Relaxed point defects in KRbCu2Te2 (P2/m)

Each is one defect in a periodic cell, named by the atoms that it adds and removes. Nearby atoms may have rearranged, and its site needn't be the most stable one. Unless it was free, the lattice is the bulk crystal's, which may come from another functional.

One interstitial H atom (Cu16HK8Rb8Te16, charge +1), relaxed in r2SCAN:
49
Lattice="1.3378 8.6846 -6.3181 1.3378 -8.6846 -6.3181 -13.7253 0 0.0046" pbc="T T T"
Cu -0.335 -0.019 -12.081
Te -6.334 -0.187 -11.206
H -6.15 1.97 -11.079
K -10.21 -0.051 -10.772
Rb -3.167 -2.23 -10.729
Rb -3.171 2.165 -10.731
K 0.364 -4.36 -8.25
K 0.357 -0.019 -8.263
K 0.36 4.322 -8.26
Rb -6.448 2.161 -8.166
Rb -6.445 -2.22 -8.14
Te -10.426 -2.189 -7.865
Te -10.408 2.146 -7.919
Te -10.415 6.515 -7.849
Te -10.345 -6.538 -7.729
Te -3.393 -4.361 -7.736
Te -3.39 -0.013 -7.743
Te -3.389 4.328 -7.739
Cu -9.443 0.007 -6.957
Cu -9.443 4.29 -6.972
Cu -2.318 -6.531 -6.858
Cu -9.379 -4.32 -6.871
Cu -2.323 -2.186 -6.851
Cu -2.319 6.499 -6.854
Cu -2.323 2.156 -6.84
Cu -8.813 -2.113 -5.85
Cu -8.792 2.158 -5.855
Cu -8.806 6.404 -5.868
Cu -8.64 -6.499 -5.781
Cu -1.671 -4.357 -5.764
Cu -1.675 -0.013 -5.76
Cu -1.672 4.323 -5.761
Te -0.647 -6.531 -4.854
Te -7.691 -4.223 -4.908
Te -7.735 0.003 -4.926
Te -7.731 4.326 -4.929
Te -0.661 -2.184 -4.833
Te -0.651 2.154 -4.82
Te -0.658 6.492 -4.836
K -11.531 -4.332 -4.456
Rb -4.532 -2.154 -4.415
K -11.504 -0.006 -4.428
Rb -4.558 2.154 -4.43
K -11.497 4.315 -4.424
Rb -7.779 -2.163 -1.854
K -0.99 -0.016 -1.942
Rb -7.759 2.163 -1.912
Te -4.738 -0.015 -1.416
Cu -10.697 -0.042 -0.501

One interstitial H atom (Cu16HK8Rb8Te16, charge -1), loosely relaxed in r2SCAN:
49
Lattice="1.3378 8.6846 -6.3181 1.3378 -8.6846 -6.3181 -13.7253 0 0.0046" pbc="T T T"
Cu -0.327 -0.003 -12.085
Te -6.114 -0.028 -11.415
Rb -3.21 -2.19 -10.791
Rb -3.202 2.171 -10.763
K -10.08 0.023 -10.668
H -8.706 2.173 -10.488
Rb -6.714 2.169 -8.441
Rb -6.436 -2.138 -8.274
K 0.479 -4.376 -8.207
K 0.416 -0.032 -8.227
K 0.415 4.373 -8.227
Te -10.289 -6.516 -7.882
Te -3.315 -4.346 -7.803
Te -10.375 -2.162 -7.796
Te -3.369 0.007 -7.772
Te -3.369 4.334 -7.772
Te -10.378 6.503 -7.793
Te -10.58 2.17 -7.545
Cu -2.301 -6.514 -6.853
Cu -9.329 -4.355 -6.882
Cu -2.313 -2.169 -6.865
Cu -2.313 6.511 -6.865
Cu -9.387 0.001 -6.822
Cu -2.315 2.171 -6.847
Cu -9.388 4.339 -6.821
Cu -1.665 -4.34 -5.767
Cu -8.635 -2.168 -5.827
Cu -1.682 -0.002 -5.765
Cu -1.682 4.344 -5.764
Cu -8.635 6.508 -5.827
Cu -8.728 2.171 -5.729
Cu -9.08 -6.515 -5.447
Te -7.457 -4.316 -5.094
Te -7.629 0.011 -4.88
Te -7.629 4.33 -4.881
Te -0.668 -6.514 -4.8
Te -0.65 -2.167 -4.83
Te -0.715 2.171 -4.786
Te -0.65 6.509 -4.83
Rb -4.548 -2.154 -4.474
Rb -4.628 2.171 -4.499
K -11.453 0.006 -4.391
K -11.453 4.333 -4.391
K -11.413 -4.376 -4.347
Rb -7.772 -2.205 -1.955
K -0.86 0.032 -1.891
Rb -7.864 2.17 -1.784
Te -4.653 0.004 -1.484
Cu -10.664 0.01 -0.564

One interstitial H atom (Cu16HK8Rb8Te16, atomic moments summing to 0.8 μB), loosely relaxed in r2SCAN:
49
Lattice="1.3378 8.6846 -6.3181 1.3378 -8.6846 -6.3181 -13.7253 0 0.0046" pbc="T T T"
Cu -0.32 -0.002 -12.082
Te -6.168 -0.058 -11.384
Rb -3.184 -2.185 -10.774
Rb -3.196 2.17 -10.751
K -10.089 0.031 -10.679
H -8.646 2.17 -10.43
Rb -6.651 2.17 -8.417
Rb -6.405 -2.152 -8.255
K 0.445 -4.365 -8.223
K 0.383 -0.028 -8.245
K 0.383 4.369 -8.245
Te -10.28 -6.514 -7.889
Te -3.317 -4.35 -7.79
Te -10.372 -2.14 -7.798
Te -3.371 0.006 -7.765
Te -3.37 4.334 -7.766
Te -10.372 6.481 -7.798
Te -10.552 2.17 -7.581
Cu -9.33 -4.344 -6.894
Cu -2.315 -2.17 -6.861
Cu -2.315 6.511 -6.861
Cu -2.297 -6.514 -6.847
Cu -9.39 0.005 -6.825
Cu -2.318 2.17 -6.845
Cu -9.391 4.336 -6.825
Cu -1.658 -4.341 -5.764
Cu -8.637 -2.16 -5.839
Cu -1.679 -0.003 -5.763
Cu -1.679 4.344 -5.763
Cu -8.637 6.501 -5.839
Cu -8.73 2.17 -5.748
Cu -9.151 -6.514 -5.48
Te -7.508 -4.286 -5.065
Te -7.642 0.029 -4.897
Te -7.642 4.312 -4.897
Te -0.657 -6.514 -4.805
Te -0.645 -2.169 -4.835
Te -0.694 2.17 -4.8
Te -0.646 6.511 -4.835
Rb -4.522 -2.159 -4.456
Rb -4.588 2.17 -4.483
K -11.424 -4.378 -4.36
K -11.474 -0.003 -4.404
K -11.473 4.344 -4.405
Rb -7.743 -2.192 -1.937
K -0.892 0.021 -1.906
Rb -7.835 2.17 -1.751
Te -4.655 0.007 -1.472
Cu -10.667 0.001 -0.576
